Relaxed surfaces of Cu2BeSiS4 (I-4)

Miller indices refer to the conventional cell with roughly a = 5.2 Å, c = 9.9 Å. A slab's termination, or an adsorbate's site, needn't be the most stable one. Unless it was free, the lattice is the bulk crystal's, which may come from another functional.

A (100) slab (4 Be, 8 Cu, 16 S and 4 Si atoms), relaxed in r2SCAN+rVV10:
32
Lattice="5.1498 0 0 0 9.8922 0 0 0 24.4631" pbc="T T F"
S 4.07 3.738 6.868
S 1.246 1.189 7.161
Si 5.117 2.535 8.136
Cu 2.804 4.422 8.494
Be 2.323 0.566 8.667
Cu 5.062 7.592 9.209
S 3.962 1.249 9.539
S 1.083 3.72 9.636
S 1.64 8.711 9.597
S 3.731 6.055 9.775
Cu 2.554 2.469 10.824
Be 5.146 4.921 10.915
Cu 0.051 9.805 10.886
Si 2.6 7.388 11.026
S 1.236 6.157 12.131
S 3.943 3.714 12.192
S 1.339 1.211 12.332
S 3.781 8.66 12.272
Si 5.125 2.442 13.437
Be 2.579 9.867 13.548
Cu 2.524 4.859 13.577
Cu 0.021 7.415 13.639
S 3.993 1.109 14.688
S 1.492 8.666 14.827
S 0.935 3.765 14.866
S 3.762 6.195 14.924
Cu 2.662 2.646 15.254
Be 0.252 5.512 15.796
Cu 4.92 9.368 15.969
Si 2.608 7.481 16.327
S 1.329 6.135 17.302
S 3.655 8.684 17.595

A (100) slab (6 Be, 12 Cu, 24 S and 6 Si atoms), relaxed in r2SCAN+rVV10 with the first 20 atoms held:
48
Lattice="5.1498 0 0 0 9.8922 0 0 0 29.6129" pbc="T T F"
S 1.276 6.163 12.101
S 3.993 3.729 12.22
S 3.732 8.675 12.243
S 1.299 1.217 12.362
Be 2.575 0 13.519
Si 0 2.473 13.519
Cu 2.575 4.946 13.519
Cu 0 7.419 13.519
S 3.851 1.217 14.676
S 1.157 3.729 14.818
S 1.418 8.675 14.795
S 3.874 6.163 14.937
Cu 0 0 16.094
Cu 2.575 2.473 16.094
Be 0 4.946 16.094
Si 2.575 7.419 16.094
S 1.276 6.163 17.251
S 3.993 3.729 17.37
S 3.732 8.675 17.393
S 1.299 1.217 17.512
S 4.086 3.759 6.871
S 1.243 1.206 7.161
Si 5.12 2.551 8.146
Cu 2.802 4.431 8.485
Be 2.329 0.586 8.659
Cu 5.066 7.597 9.17
S 3.954 1.273 9.551
S 1.103 3.717 9.648
S 1.624 8.737 9.576
S 3.749 6.059 9.757
Cu 2.566 2.485 10.888
Be 0.013 4.916 10.918
Cu 0.038 9.818 10.892
Si 2.597 7.399 10.971
Si 5.128 2.453 18.642
Cu 2.536 4.872 18.721
Cu 0.009 7.431 18.725
Be 2.561 9.862 18.695
S 3.976 1.113 19.856
S 0.951 3.791 20.037
S 1.472 8.663 19.965
S 3.771 6.219 20.062
Cu 2.658 2.651 20.443
Be 0.246 5.532 20.954
Cu 4.922 9.377 21.128
Si 2.605 7.497 21.467
S 1.332 6.152 22.452
S 3.638 8.705 22.742
